Relaxed structures: amorphous SiO2/HfO2 with an oxide layer of 75% Pm and 25% Nb

Each slab has the added oxide between SiO2 below and HfO2 above. Learned potentials melted, quenched and relaxed it. DFT then relaxed only its middle, for up to 12 steps.

A slab (Hf24Nb2O110Pm6Si24), relaxed in r2SCAN:
166
Lattice="10.5 0 0 0 10.5 0 0 0 30" pbc="T T F"
O 2.17 0.05 5.535
O 9.89 1.242 5.495
O 4.675 0.869 5.561
O 7.197 1.579 5.737
O 4.207 8.718 5.897
O 5.341 3.475 6.016
Si 0.76 0.581 6.188
Si 3.661 10.243 6.165
Si 5.706 1.906 6.28
O 4.379 6.017 6.274
O 2.787 3.875 6.377
Si 8.631 1.666 6.488
Si 4.265 4.461 6.729
Si 4.683 7.5 6.887
O 0.191 9.733 6.894
O 0.354 4.46 7.045
O 1.183 1.843 7.113
O 8.65 3.185 7.077
O 6.298 7.531 7.149
Si 1.56 3.396 7.324
O 8.454 5.859 7.452
O 8.646 0.603 7.73
Si 9.352 4.511 7.681
O 3.704 10.429 7.79
O 5.608 1.663 7.897
Si 7.62 7.162 8.036
O 8.622 8.437 8.033
Si 9.533 9.768 8.037
O 3.813 7.754 8.243
O 4.452 4.374 8.354
Si 4.726 0.668 8.82
O 2.054 3.38 8.87
O 9.582 4.357 9.277
Si 3.571 3.4 9.376
O 7.266 6.755 9.521
O 10.177 10.032 9.506
O 3.844 1.809 9.569
Si 3.582 7.392 9.845
O 5.588 0.01 10.002
O 2.463 6.255 10.089
O 4.942 6.913 10.578
O 3.154 8.81 10.557
Pm 8.518 3.245 10.746
O 3.903 3.943 10.855
Si 6.453 6.426 10.864
O 6.438 4.721 10.954
Si 10.349 10.397 11.077
O 1.467 0.215 11.366
Si 5.524 0.669 11.54
O 9.7 1.351 11.546
O 5.879 2.318 11.527
O 1.324 4.119 11.535
Si 1.699 5.708 11.486
Si 5.269 3.839 11.696
O 0.451 6.647 11.72
Si 2.796 9.82 11.746
O 3.962 0.448 12.023
O 7.21 6.949 12.123
O 9.724 9.292 12.056
O 6.645 0.022 12.408
O 9.044 4.357 12.521
O 2.83 5.935 12.677
Pm 1.429 2.468 12.891
Pm 9.239 7.027 13.004
O 4.93 4.384 13.166
O 2.488 9.117 13.155
Pm 8.494 0.074 13.555
Si 3.554 5.063 13.816
Si 9.042 3.78 14.02
O 8.072 2.487 14.202
O 2.626 3.837 14.336
O 0.615 0.177 14.394
O 8.084 8.509 14.442
O 0.032 3.343 14.47
Si 1.593 9.331 14.484
O 8.482 5.075 14.838
O 0.634 8.066 14.772
O 3.898 6.06 15.047
O 7.186 0.208 15.618
O 5.671 2.606 15.599
O 5.322 8.204 15.694
O 2.539 9.655 15.79
O 0.397 5.663 15.957
O 6.237 5.67 15.988
Nb 7.312 2.014 16.091
Si 4.99 6.65 16.067
O 1.752 2.056 16.294
Nb 1.239 4.007 16.295
Si 7.784 5.379 16.281
Hf 7.477 8.783 16.262
Hf 0.331 0.608 16.496
O 9.298 1.7 16.475
O 8.429 6.816 16.725
Hf 0.041 7.492 16.67
O 9.505 9.324 16.663
O 2.806 4.453 17.028
Pm 3.994 2.471 17.138
O 7.812 4.009 17.166
Hf 3.85 8.992 17.25
O 4.564 6.941 17.643
O 1.854 7.791 17.567
O 6.02 9.341 17.791
O 6.758 1.682 17.936
O 0.336 3.807 17.974
O 3.978 0.331 18.052
O 0.754 0.335 18.438
O 5.27 3.935 18.488
O 10.165 7.318 18.761
Hf 7.102 3.387 19.16
Hf 6.403 0.084 19.31
O 7.145 7.23 19.262
O 3.129 2.61 19.448
O 3.405 8.613 19.363
Hf 1.674 7.396 19.539
O 8.239 9.986 19.496
O 8.868 2.242 19.592
Hf 5.139 7.279 19.693
Hf 10.308 3.735 19.825
O 8.524 4.842 19.76
O 3.22 6.019 19.845
Pm 2.689 0.433 19.942
Hf 9.881 0.44 19.89
Hf 4.052 4.222 20.035
Hf 8.806 6.788 20.057
O 6.09 2.014 20.38
O 0.569 5.606 20.437
O 0.733 1.983 20.51
O 5.756 5.441 20.495
O 5.731 9.097 20.497
O 0.833 9.155 20.459
O 4.542 0.307 22.07
O 9.792 0.305 22.063
O 4.551 3.8 22.069
O 9.802 3.794 22.065
O 4.544 7.309 22.073
O 9.796 7.304 22.065
O 1.82 0.305 22.264
O 7.07 0.303 22.265
O 1.829 3.801 22.257
O 7.079 3.802 22.257
O 1.822 7.304 22.264
O 7.071 7.305 22.266
Hf 0.708 2.054 22.549
Hf 0.713 5.549 22.548
Hf 0.707 9.055 22.55
Hf 5.957 2.054 22.552
Hf 5.962 5.551 22.553
Hf 5.955 9.055 22.558
Hf 8.543 0.302 23.65
Hf 8.546 3.799 23.648
Hf 3.291 0.305 23.654
Hf 3.295 3.802 23.651
Hf 3.293 7.304 23.654
Hf 8.546 7.302 23.65
O 9.836 2.049 24.023
O 4.586 2.054 24.026
O 9.84 5.548 24.016
O 4.59 5.553 24.022
O 4.584 9.059 24.03
O 9.836 9.054 24.02
O 2.143 2.057 24.079
O 7.396 2.055 24.078
O 7.401 5.55 24.078
O 2.149 5.551 24.077
O 2.144 9.054 24.077
O 7.396 9.053 24.08

A slab (Hf24Nb2O110Pm6Si24), relaxed in r2SCAN:
166
Lattice="10.5 0 0 0 10.5 0 0 0 30" pbc="T T F"
O 2.688 8.373 5.481
O 5.634 8.903 5.521
O 8.114 7.74 5.578
O 8.917 5.226 5.813
O 0.233 7.231 5.803
O 9.83 2.774 6.026
O 7.098 3.295 6.23
O 2.514 5.866 6.151
Si 9.237 6.753 6.241
Si 4.132 8.754 6.183
O 1.936 1.716 6.301
Si 1.753 7.309 6.328
Si 7.04 8.724 6.325
O 4.581 2.198 6.491
Si 8.638 3.799 6.527
O 4.945 4.82 6.471
O 7.721 10.191 6.544
O 3.812 10.216 6.791
O 10.269 0.332 6.897
Si 0.407 1.832 6.853
Si 5.612 3.394 6.895
Si 3.354 1.25 7.002
Si 3.883 5.871 7.046
O 4.424 7.41 7.071
Si 8.854 0.055 7.657
O 6.888 8.104 7.847
O 9.16 6.843 7.864
O 1.863 7.658 7.948
O 8.757 3.938 8.153
O 0.353 2.418 8.391
O 8.46 1.379 8.507
O 5.71 3.415 8.499
O 3.043 1.366 8.571
O 3.432 5.638 8.601
Si 8.254 7.881 8.718
O 9.001 9.326 8.701
Si 9.342 2.672 8.985
Si 2.546 6.866 9.226
Si 2.843 0.763 10.072
Si 5.649 3.671 10.083
O 7.967 7.26 10.125
O 3.812 7.471 10.156
O 1.849 9.978 10.21
O 1.502 6.338 10.365
O 4.253 0.151 10.549
O 7.155 3.979 10.494
O 4.81 4.967 10.477
O 9.403 3.008 10.584
O 6.851 0.452 11.004
O 5.093 2.486 10.998
O 2.199 1.88 11.117
Si 4.619 6.41 11.126
Si 5.402 0.917 11.392
Si 8.321 3.919 11.58
O 10.204 9.506 11.562
Pm 8.889 0.755 11.726
Si 7.676 6.911 11.662
Si 1.263 9.513 11.682
O 6.029 6.814 11.783
Si 1.903 6.578 11.938
O 8.482 5.493 11.984
O 1.904 8.136 12.214
O 3.456 6.078 12.28
O 8.182 8.042 12.625
Si 1.743 1.657 12.694
O 8.127 2.973 12.847
O 1.809 0.02 12.88
O 5.065 0.737 12.97
O 1.042 5.745 13.011
O 0.288 2.11 13.139
O 2.96 2.219 13.683
O 8.657 0.259 13.818
Si 4.216 1.223 14.254
Hf 8.669 8.815 14.406
Pm 3.495 4.821 14.475
O 0.148 8.116 14.676
Nb 0.19 6.062 14.75
O 4.947 6.503 14.83
Pm 9.037 2.346 14.877
O 10.019 4.385 14.924
O 8.761 6.59 14.98
O 5.103 2.29 15.088
O 6.836 8.377 15.07
O 3.719 10.455 15.125
Hf 6.841 6.366 15.468
O 1.766 5.644 15.75
Pm 1.262 9.966 15.796
Pm 4.686 8.616 16.232
O 9.076 9.996 16.181
O 7.214 4.419 16.342
O 4.391 4.474 16.445
O 1.55 1.581 16.646
O 7.403 1.492 16.749
O 2.455 8.373 16.687
Hf 5.701 3.05 16.855
Si 7.899 0.013 17.179
O 6.775 6.936 17.331
O 6.608 9.499 17.465
Pm 2.727 4.951 17.974
O 4.08 2.581 18.189
O 9.194 3.467 18.241
O 1.01 9.998 18.238
Hf 7.927 4.96 18.335
O 4.027 7.048 18.289
Hf 2.23 1.421 18.448
O 9.066 6.823 18.354
O 3.671 10.155 18.418
O 8.58 9.989 18.618
Hf 2.312 8.413 18.74
O 6.33 3.805 18.759
Nb 7.54 8.127 18.77
O 1.358 6.526 18.866
O 1.468 3.382 18.97
O 6.876 6.296 19.664
O 6.108 1.274 19.85
Hf 10.171 3.006 19.915
O 6.127 8.609 19.934
Hf 10.177 10.209 19.945
O 0.901 1.272 20.005
Hf 4.998 2.906 20.006
Hf 4.954 6.733 20.015
Hf 10.259 6.802 20.017
Hf 4.89 10.277 20.011
O 4.012 4.903 20.264
O 0.848 8.534 20.278
O 9.251 4.937 20.375
O 8.805 8.311 20.419
O 3.6 1.405 20.496
O 8.994 1.426 20.505
O 3.631 8.391 20.479
O 4.852 3.168 22.115
O 10.103 3.16 22.117
O 4.858 6.66 22.115
O 10.107 6.663 22.114
O 4.857 10.158 22.118
O 10.106 10.16 22.117
O 2.327 3.161 22.312
O 7.577 3.162 22.311
O 2.333 6.664 22.307
O 7.582 6.663 22.314
O 2.33 10.162 22.312
O 7.58 10.161 22.309
Hf 3.443 1.412 22.602
Hf 8.694 1.412 22.601
Hf 3.446 4.913 22.599
Hf 8.694 4.912 22.601
Hf 3.449 8.413 22.601
Hf 8.699 8.412 22.602
Hf 0.857 3.16 23.701
Hf 6.107 3.162 23.699
Hf 0.864 6.662 23.696
Hf 6.111 6.662 23.701
Hf 0.861 10.159 23.701
Hf 6.114 10.16 23.699
O 2.007 1.411 24.128
O 4.817 1.417 24.07
O 7.257 1.41 24.124
O 10.066 1.413 24.074
O 2.008 4.912 24.122
O 4.814 4.915 24.075
O 7.256 4.911 24.125
O 10.067 4.915 24.072
O 2.014 8.41 24.124
O 4.822 8.411 24.075
O 7.263 8.413 24.126
O 10.073 8.413 24.075

A slab (Hf24Nb2O110Pm6Si24), relaxed in r2SCAN:
166
Lattice="10.5 0 0 0 10.5 0 0 0 30" pbc="T T F"
O 8.064 9.692 5.429
O 6.904 7.275 5.67
O 8.141 2.042 5.87
O 1.685 6.778 5.94
O 9.667 7.594 5.944
O 1.143 9.414 5.934
O 4.306 6.373 6.066
Si 8.178 8.204 6.134
O 1.596 1.596 6.248
O 2.412 4.269 6.308
Si 8.206 0.493 6.424
Si 0.683 7.931 6.468
O 10.346 3.455 6.622
Si 2.838 5.842 6.593
Si 5.647 7.048 6.722
Si 0.858 0.258 6.816
O 9.749 0.4 6.938
Si 1.409 3.101 6.881
Si 8.802 3.103 6.947
O 8.108 4.556 7.122
O 6.993 0.261 7.518
O 5.395 8.51 7.452
O 7.948 8.412 7.755
O 6.148 6.028 7.87
O 0.767 7.976 8.098
O 2.857 6.079 8.187
Si 6.639 9.309 8.187
O 8.52 2.298 8.343
O 1.36 10.481 8.338
Si 7.375 5.182 8.439
O 1.627 2.932 8.468
Si 0.899 9.18 9.189
O 6.852 3.969 9.373
O 8.369 6.024 9.386
Si 7.34 2.438 9.508
O 5.993 1.526 9.607
Si 2.94 7.001 9.578
O 6.728 9.366 9.774
O 2.144 8.417 9.912
Si 2 2.527 10.009
O 4.405 7.577 10.054
O 3.607 2.341 10.155
O 10.293 9.719 10.227
O 1.474 1.138 10.648
Si 4.778 1.345 10.714
O 2.476 5.93 10.654
O 4.283 10.264 10.815
O 1.286 3.667 10.905
O 8.006 2.296 10.978
Si 8.752 6.256 10.968
O 10.357 5.952 11.062
O 8.402 7.846 11.249
Si 4.43 8.688 11.267
Si 7.269 8.969 11.257
Si 0.447 0.179 11.412
Si 1.248 5.211 11.383
O 7.953 5.357 12.001
O 5.89 8.544 12.008
O 7.674 10.332 12.058
O 9.93 1.132 12.194
Si 8.349 1.312 12.234
O 5.291 1.79 12.177
O 1.088 9.659 12.447
O 3.408 8.253 12.456
Pm 6.481 3.938 12.9
O 1.642 5.246 12.952
O 4.446 4.831 13.222
O 7.823 2.049 13.553
O 10.475 7.506 13.69
Si 2.994 5.111 13.831
Si 0.576 8.958 13.841
Pm 5.467 0.421 14.108
Si 3.373 8.141 14.08
O 3.262 6.571 14.597
O 4.709 8.721 14.71
O 2.055 8.874 14.678
O 10.337 10.034 14.752
O 2.598 3.924 14.879
O 7.222 4.907 14.858
O 7.467 7.807 14.908
O 3.382 1.133 15.003
Pm 9.199 6.302 15.076
O 5.629 2.498 15.179
O 7.17 0.191 15.646
Pm 5.634 6.441 15.604
Nb 3.871 2.83 15.79
Pm 8.141 2.701 15.921
Pm 1.351 0.224 16.235
Nb 7.633 9.034 16.343
O 9.498 4.519 16.533
O 4.563 4.568 16.599
O 9.362 8.077 16.634
O 9.899 1.346 16.658
O 6.08 8.253 17.032
O 3.198 2.183 17.443
O 8.335 9.811 18.245
O 8.238 2.785 18.25
O 3.175 9.861 18.258
O 5.804 6.302 18.445
O 0.485 6.37 18.445
O 8.467 6.385 18.443
O 3.32 6.528 18.388
O 0.473 9.922 18.359
O 5.492 2.847 18.54
Hf 9.645 4.652 18.537
Hf 9.624 1.163 18.64
O 0.361 2.893 18.558
Hf 4.535 4.769 18.613
O 5.649 10.046 18.632
Hf 9.656 8.055 18.693
Hf 4.399 1.093 18.827
Hf 4.498 8.199 18.757
O 2.904 4.439 19.764
Hf 1.854 6.39 19.892
Hf 1.801 9.864 19.932
Hf 7.003 2.868 19.958
Hf 7.136 6.333 19.987
Hf 7.099 9.892 20.011
O 8.168 1.117 20.146
O 2.89 1.23 20.096
Hf 1.624 2.905 20.057
O 8.21 4.544 20.097
O 2.99 8.198 20.2
O 8.23 8.158 20.195
O 0.388 1.083 20.408
O 0.457 4.68 20.439
O 5.678 4.651 20.422
O 5.691 8.11 20.396
O 0.475 8.158 20.358
O 5.643 1.185 20.502
O 1.576 2.894 22.094
O 6.831 2.89 22.102
O 1.58 6.389 22.094
O 6.831 6.384 22.099
O 1.576 9.887 22.093
O 6.825 9.893 22.101
O 4.301 2.89 22.287
O 9.552 2.894 22.298
O 4.304 6.39 22.295
O 9.552 6.393 22.29
O 4.3 9.892 22.296
O 9.546 9.89 22.285
Hf 0.161 1.14 22.574
Hf 5.416 1.142 22.585
Hf 0.167 4.644 22.579
Hf 5.418 4.639 22.582
Hf 0.165 8.143 22.575
Hf 5.414 8.141 22.582
Hf 2.828 2.889 23.678
Hf 8.079 2.891 23.688
Hf 2.828 6.389 23.681
Hf 8.081 6.39 23.683
Hf 2.825 9.89 23.68
Hf 8.079 9.889 23.682
O 1.529 1.14 24.046
O 3.97 1.144 24.106
O 6.782 1.144 24.061
O 9.224 1.136 24.102
O 1.53 4.645 24.056
O 3.972 4.636 24.101
O 6.782 4.64 24.06
O 9.226 4.645 24.107
O 1.533 8.142 24.05
O 3.974 8.139 24.106
O 6.785 8.139 24.052
O 9.227 8.143 24.103

A slab (Hf24Nb2O110Pm6Si24), relaxed in r2SCAN:
166
Lattice="10.5 0 0 0 10.5 0 0 0 30" pbc="T T F"
O 3.106 8.949 5.482
O 0.48 10.253 5.511
O 5.95 8.423 5.633
O 4.925 0.256 5.963
O 8.492 9.428 6.07
O 8.967 1.576 6.211
Si 4.584 9.181 6.16
Si 1.683 9.349 6.205
O 7.892 6.78 6.308
Si 9.61 0.079 6.39
Si 7.364 8.308 6.478
O 0.907 7.991 6.599
O 6.48 2.259 6.726
O 8.209 4.13 6.902
O 10.202 5.732 7.021
Si 8.014 2.541 7.134
Si 5.309 1.259 7.167
Si 8.597 5.654 7.252
O 3.987 2.076 7.535
O 2.145 10.183 7.517
Si 0.682 6.831 7.677
O 4.511 8.769 7.754
O 10.131 0.107 7.947
O 2.105 6.207 8.049
O 7.072 8.589 8.061
O 5.833 0.377 8.43
Si 1.116 0.447 8.51
O 1.533 2.036 8.495
O 8.243 2.182 8.706
Si 3.064 2.583 8.733
Si 5.747 9.278 8.7
O 3.358 4.165 8.801
O 8.265 6.064 8.802
O 0.012 7.313 9.082
Si 2.675 5.5 9.368
Si 9.212 6.819 9.916
O 8.781 0.062 10.102
O 1.054 0.234 10.082
O 3.579 1.875 10.103
O 1.387 4.907 10.148
Si 8.392 1.619 10.197
O 3.501 6.522 10.294
O 5.596 8.775 10.262
O 8.487 8.083 10.595
O 9.497 2.593 10.889
O 9.731 5.883 11.148
O 2.036 8.733 11.12
O 7.113 1.689 11.246
Si 8.901 9.481 11.288
Si 0.683 5.251 11.538
Si 2.754 7.367 11.524
Si 1.27 10.237 11.593
Si 3.602 1.857 11.738
Si 5.566 8.265 11.829
O 10.361 9.346 11.979
O 2.765 0.424 12.214
O 5.027 1.37 12.329
O 3.24 3.279 12.31
O 1.755 6.286 12.284
O 6.629 7.144 12.309
Si 10.215 2.501 12.366
O 0.512 3.935 12.447
O 4.084 7.757 12.401
O 7.954 10.107 12.446
Si 6.529 0.59 12.541
O 0.35 1.024 12.474
Pm 6.986 3.462 12.751
O 5.649 9.613 12.751
O 9.115 2.752 13.476
O 7.911 5.367 13.739
Si 7.501 6.917 13.749
O 8.766 7.845 13.902
O 6.817 1.338 13.965
Pm 3.59 9.98 14.019
O 5.401 3.861 14.114
O 1.642 8.8 14.165
Pm 3.276 4.58 14.253
Pm 9.811 9.708 14.392
O 1.458 3.19 14.668
O 6.368 7.214 14.938
O 3.354 6.834 14.989
Pm 9.659 4.278 15.097
O 0.834 5.896 15.252
O 3.477 1.184 15.383
Nb 1.745 7.41 15.602
O 0.657 0.668 15.713
Pm 5.683 2.357 15.725
Nb 1.792 2.016 16.018
O 4.553 9.007 16.024
Si 6.052 8.312 16.086
O 7.599 3.671 16.161
O 0.177 8.612 16.199
O 7.275 9.365 16.24
O 3.815 3.743 16.295
O 0.04 3.073 16.782
O 2.255 7.662 17.613
O 5.944 7.783 17.665
O 2.234 2.48 17.945
O 9.253 0.002 18.045
Hf 7.432 4.136 18.035
O 9.254 5.27 18
O 2.216 10.296 18.024
O 5.869 2.646 18.148
O 5.614 5.198 18.085
O 9.068 7.994 18.109
Hf 0.355 9.12 18.09
Hf 3.878 9.164 18.1
O 5.594 10.368 18.13
O 2.102 5.061 18.195
Hf 3.917 3.942 18.293
Hf 7.537 9.289 18.3
Hf 0.354 3.91 18.501
O 8.648 2.883 18.97
Hf 2.214 6.576 19.509
O 3.978 7.774 19.55
Hf 2.202 1.211 19.568
Hf 5.526 1.233 19.588
Hf 9.344 1.212 19.645
Hf 5.726 6.569 19.551
Hf 9.169 6.621 19.568
O 0.52 7.743 19.631
O 0.532 2.426 19.837
O 3.893 2.468 19.778
O 7.306 7.863 19.82
O 7.438 0.244 19.972
O 3.928 5.261 20.039
O 7.439 5.288 19.988
O 0.499 10.418 20.014
O 3.916 10.421 19.995
O 0.378 5.298 20.101
O 2.186 1.156 21.695
O 5.688 1.156 21.699
O 9.188 1.157 21.699
O 2.189 6.408 21.704
O 5.688 6.404 21.702
O 9.191 6.408 21.701
O 2.191 3.881 21.894
O 5.69 3.877 21.895
O 9.191 3.881 21.899
O 2.191 9.129 21.897
O 5.691 9.127 21.893
O 9.189 9.129 21.895
Hf 0.44 4.996 22.186
Hf 3.941 4.995 22.184
Hf 7.441 4.993 22.184
Hf 0.439 10.244 22.18
Hf 3.942 10.242 22.179
Hf 7.441 10.244 22.182
Hf 2.19 2.406 23.281
Hf 5.689 2.405 23.285
Hf 9.19 2.406 23.285
Hf 2.189 7.658 23.289
Hf 5.69 7.657 23.285
Hf 9.189 7.657 23.286
O 3.939 1.11 23.65
O 0.44 1.111 23.652
O 7.441 1.11 23.656
O 0.443 3.551 23.709
O 3.94 3.552 23.709
O 7.439 3.551 23.711
O 0.439 6.362 23.66
O 3.941 6.361 23.657
O 7.44 6.361 23.655
O 0.439 8.805 23.709
O 3.941 8.803 23.71
O 7.438 8.802 23.71

A slab (Hf24Nb2O110Pm6Si24), relaxed in r2SCAN:
166
Lattice="10.5 0 0 0 10.5 0 0 0 30" pbc="T T F"
O 5.563 3.87 5.439
O 8.309 4.967 5.453
O 2.836 3.386 5.673
O 0.028 6.51 5.713
O 0.514 9.245 5.828
O 0.252 3.848 5.936
O 1.137 1.319 6.131
Si 7.028 4.199 6.141
Si 9.777 5.136 6.175
O 6.629 0.207 6.333
O 7.637 2.713 6.349
Si 4.324 3.213 6.315
O 9.182 0.542 6.352
O 4.456 1.588 6.444
Si 1.472 2.885 6.41
Si 0.607 7.782 6.543
O 4.326 9.26 6.492
Si 0.201 0.11 6.664
Si 7.81 1.194 6.849
Si 5.103 0.162 6.885
O 2.194 7.564 6.861
O 6.644 5.121 7.436
Si 3.623 8.075 7.432
O 4.559 6.758 7.645
O 4.365 4.037 7.738
O 9.522 5.233 7.762
O 10.154 7.907 7.866
O 1.792 2.909 8.001
Si 5.218 5.362 8.204
O 0.399 10.289 8.285
O 5.194 0.178 8.493
O 7.838 1.337 8.451
O 3.38 8.829 8.857
Si 10.381 8.952 9.098
Si 9.044 4.598 9.196
Si 1.185 2.952 9.529
O 10.201 3.537 9.462
Si 4.15 10.082 9.491
O 2.993 0.641 9.669
O 7.752 3.599 9.723
O 5.294 5.426 9.782
Si 7.699 1.97 9.914
O 9.019 9.288 9.92
O 8.89 5.909 10.072
O 1.095 9.198 10.282
O 0.885 1.567 10.365
O 2.099 3.929 10.424
Si 1.728 0.23 10.617
O 6.275 1.63 10.75
O 4.94 9.672 10.846
O 8.794 1.254 10.855
Si 8.796 10.183 11.298
Si 5.9 0.267 11.673
Pm 5.724 4.391 11.743
Si 8.778 6.069 11.703
O 9.469 7.519 11.901
O 7.288 9.981 11.936
Si 2.534 3.973 12.003
O 2.476 0.115 12.06
Pm 3.344 7.667 12.107
O 3.551 2.672 12.156
O 3.448 5.32 12.171
O 7.271 5.858 12.166
O 9.816 5.005 12.302
O 9.942 9.903 12.402
O 4.958 0.7 12.899
Si 3.37 1.231 12.967
O 1.338 3.71 13.021
Si 10.307 8.374 12.987
O 1.403 8.032 13.111
O 4.75 8 13.644
Si 10.483 4.405 13.668
O 5.676 3.949 14.049
O 9.379 3.363 14.213
O 2.681 1.318 14.354
O 9.703 8.132 14.434
O 0.461 5.477 14.739
Si 5.036 7.878 15.247
O 9.875 0.763 15.388
O 5.71 6.405 15.561
Pm 1.313 7.26 15.683
O 7.228 1.032 15.758
Nb 5.671 4.507 15.758
O 6.052 9.056 15.84
Hf 8.968 2.437 15.892
Pm 8.708 9.5 15.873
O 3.575 7.9 15.974
Pm 1.55 0.918 16.264
O 3.934 0.307 16.444
O 7.278 3.735 16.484
O 4.114 3.815 16.451
O 0.285 2.945 16.59
O 0.334 9.048 16.63
Nb 5.687 0.502 16.728
O 5.61 1.994 18.033
O 8.865 2.118 18.122
O 1.744 7.32 18.121
O 2.17 2.148 18.228
O 8.976 7.433 18.348
Pm 3.744 8.599 18.264
O 8.88 9.931 18.325
O 5.588 4.631 18.422
O 2.036 4.661 18.394
O 5.779 7.392 18.394
O 5.857 9.992 18.36
O 1.875 10.063 18.393
Hf 0.34 3.426 18.549
Hf 3.754 3.505 18.543
O 9.096 4.628 18.457
Hf 7.345 3.481 18.663
Hf 0.239 8.69 18.674
Hf 7.342 8.492 18.967
Hf 9.005 0.827 19.842
Hf 2.111 0.85 19.893
O 0.265 1.944 19.934
Hf 9.105 6.028 19.944
Hf 1.998 6.078 19.88
Hf 5.513 6.052 19.921
Hf 5.527 0.839 19.969
O 3.893 2.039 20.021
O 3.732 7.131 19.985
O 7.255 1.984 20.092
O 0.285 7.228 20.175
O 3.801 4.662 20.312
O 7.316 4.677 20.346
O 0.197 9.959 20.336
O 3.841 10.023 20.295
O 0.314 4.688 20.36
O 7.347 7.165 20.398
O 7.302 9.947 20.416
O 2.04 0.595 22.02
O 5.545 0.593 22.019
O 9.043 0.597 22.02
O 2.049 5.846 22.033
O 5.548 5.845 22.033
O 9.05 5.85 22.039
O 2.044 3.319 22.224
O 5.547 3.318 22.221
O 9.046 3.322 22.228
O 2.049 8.566 22.216
O 5.547 8.564 22.217
O 9.047 8.568 22.225
Hf 0.297 4.436 22.52
Hf 3.796 4.434 22.513
Hf 7.296 4.436 22.518
Hf 0.298 9.684 22.501
Hf 3.797 9.682 22.499
Hf 7.296 9.681 22.503
Hf 2.043 1.844 23.607
Hf 5.545 1.844 23.606
Hf 9.043 1.844 23.609
Hf 2.05 7.099 23.614
Hf 5.547 7.097 23.616
Hf 9.049 7.101 23.621
O 0.292 0.549 23.976
O 7.293 0.549 23.976
O 3.795 0.551 23.971
O 0.294 2.99 24.042
O 3.794 2.991 24.037
O 7.293 2.991 24.04
O 0.305 5.803 23.996
O 3.8 5.802 23.988
O 7.297 5.802 23.993
O 0.301 8.247 24.035
O 3.798 8.247 24.035
O 7.296 8.245 24.037
